Relaxed surfaces of ON2Ti6 (P42/mnm)

Miller indices refer to the conventional cell with roughly a = 4.9 Å, c = 9.1 Å. A slab's termination, or an adsorbate's site, needn't be the most stable one. Unless it was free, the lattice is the bulk crystal's, which may come from another functional.

A (210) slab (40 N, 20 O and 120 Ti atoms), relaxed in r2SCAN:
180
Lattice="11.0422 0 0 0 18.0734 0 0 0 25.7422" pbc="T T F"
O 9.798 13.555 7.538
N 9.82 10.501 7.89
N 9.82 16.609 7.89
Ti 0.59 13.555 8.222
O 1.943 0.044 8.282
Ti 5.958 0.009 8.317
Ti 5.984 2.97 8.332
Ti 0.576 4.518 8.313
Ti 5.984 6.066 8.332
O 1.943 8.993 8.282
Ti 5.958 9.027 8.317
Ti 0.632 10.501 8.258
Ti 5.93 12.024 8.311
N 1.934 12.054 8.284
N 1.934 15.056 8.284
Ti 5.93 15.086 8.311
Ti 0.632 16.609 8.258
Ti 0.534 1.589 8.355
N 1.943 3.025 8.359
N 1.943 6.012 8.359
Ti 0.534 7.448 8.355
Ti 8.942 0.067 8.547
Ti 8.942 8.969 8.547
Ti 8.932 12.086 8.476
Ti 8.932 15.024 8.476
Ti 9.08 3.004 8.626
Ti 9.08 6.033 8.626
Ti 3.378 1.538 8.746
Ti 3.378 7.498 8.746
Ti 3.387 10.559 8.738
Ti 3.344 13.555 8.725
Ti 3.387 16.551 8.738
Ti 3.347 4.518 8.76
N 5.355 1.504 9.504
O 5.366 4.518 9.479
N 5.355 7.533 9.504
N 5.35 10.537 9.492
O 5.341 13.555 9.487
N 5.35 16.573 9.492
Ti 7.292 1.53 10.409
Ti 7.336 4.518 10.384
Ti 7.292 7.507 10.409
Ti 7.279 10.549 10.383
Ti 7.317 13.555 10.352
Ti 7.279 16.562 10.383
Ti 1.648 0.008 10.49
Ti 1.661 3.006 10.505
Ti 1.661 6.03 10.505
Ti 1.648 9.029 10.49
Ti 1.65 12.028 10.451
N 8.733 12.03 10.546
Ti 1.65 15.082 10.451
N 8.733 15.08 10.546
O 8.738 -0.001 10.601
N 8.749 3.006 10.629
N 8.749 6.031 10.629
O 8.738 9.038 10.601
Ti 4.805 0.002 10.811
Ti 4.828 3.014 10.845
Ti 4.828 6.022 10.845
Ti 4.805 9.035 10.811
Ti 4.808 12.044 10.838
Ti 4.808 15.066 10.838
Ti 10.184 1.509 10.906
Ti 10.156 4.518 10.89
Ti 10.184 7.528 10.906
Ti 10.188 10.549 10.897
Ti 10.148 13.555 10.859
Ti 10.188 16.561 10.897
O 1.053 13.555 11.745
N 1.053 1.517 11.795
O 1.05 4.518 11.811
N 1.053 7.519 11.795
N 1.047 10.547 11.764
N 1.047 16.564 11.764
Ti 2.987 1.515 12.589
Ti 3.025 4.518 12.602
Ti 2.987 7.522 12.589
Ti 2.975 10.549 12.578
Ti 8.376 12.041 12.622
Ti 3.009 13.555 12.584
Ti 8.376 15.069 12.622
Ti 2.975 16.561 12.578
Ti 8.377 3.01 12.67
Ti 8.377 6.027 12.67
Ti 8.366 9.04 12.681
Ti 8.366 18.07 12.681
O 4.417 0 12.871
N 4.425 3.002 12.875
N 4.425 6.035 12.875
O 4.417 9.037 12.871
N 4.409 12.038 12.867
N 4.409 15.072 12.867
Ti 0.467 0.004 13.061
Ti 0.457 3.004 13.12
Ti 0.457 6.033 13.12
Ti 0.467 9.033 13.061
Ti 0.457 12.046 13.072
Ti 5.809 13.555 13.14
Ti 0.457 15.064 13.072
Ti 5.859 1.512 13.165
Ti 5.824 4.518 13.158
Ti 5.859 7.525 13.165
Ti 5.847 10.551 13.153
Ti 5.847 16.559 13.153
N 7.781 10.554 13.947
O 7.784 13.555 13.931
N 7.781 16.556 13.947
N 7.787 1.51 13.978
O 7.781 4.518 13.997
N 7.787 7.527 13.978
Ti 9.688 1.512 14.845
Ti 9.688 7.524 14.845
Ti 9.692 10.545 14.836
Ti 9.692 16.565 14.836
Ti 4.029 -0.002 14.931
Ti 4.026 3.007 14.904
Ti 9.728 4.518 14.883
Ti 4.026 6.029 14.904
Ti 4.029 9.038 14.931
Ti 4.006 12.051 14.897
Ti 9.72 13.555 14.852
Ti 4.006 15.059 14.897
O 0.096 0.001 15.142
O 0.096 9.036 15.142
N 0.085 12.043 15.113
N 0.085 15.067 15.113
N 0.101 2.994 15.196
N 0.101 6.043 15.196
Ti 7.172 12.043 15.237
Ti 7.172 15.067 15.237
Ti 7.184 2.992 15.291
Ti 7.184 6.045 15.291
Ti 7.186 9.045 15.252
Ti 1.542 10.566 15.333
Ti 1.542 16.544 15.333
Ti 7.186 18.065 15.252
Ti 1.555 1.512 15.359
Ti 1.517 4.518 15.39
Ti 1.555 7.525 15.359
Ti 1.498 13.555 15.358
N 3.483 1.5 16.25
N 3.483 7.536 16.25
N 3.478 10.541 16.238
N 3.478 16.569 16.238
O 3.492 4.518 16.255
O 3.468 13.555 16.263
Ti 5.447 1.522 17.004
Ti 5.489 4.518 17.017
Ti 5.447 7.515 17.004
Ti 5.456 10.575 16.996
Ti 5.486 13.555 16.982
Ti 5.456 16.535 16.996
Ti 10.796 12.041 17.116
Ti 10.796 15.069 17.116
Ti 10.934 9.104 17.195
Ti 10.934 18.006 17.195
Ti 10.944 3.05 17.266
Ti 10.944 5.987 17.266
Ti 2.904 2.988 17.432
Ti 2.904 6.049 17.432
Ti 2.875 9.046 17.425
Ti 8.3 10.626 17.387
Ti 2.849 12.007 17.41
N 6.891 12.061 17.383
Ti 8.258 13.555 17.429
N 6.891 15.049 17.383
Ti 2.849 15.103 17.41
Ti 8.3 16.484 17.387
Ti 2.875 18.064 17.425
Ti 8.202 1.465 17.485
N 6.9 3.017 17.459
Ti 8.243 4.518 17.521
N 6.9 6.019 17.459
Ti 8.202 7.572 17.485
O 6.89 9.081 17.461
O 6.89 18.029 17.461
N 10.055 1.464 17.852
N 10.055 7.572 17.852
O 10.078 4.518 18.204
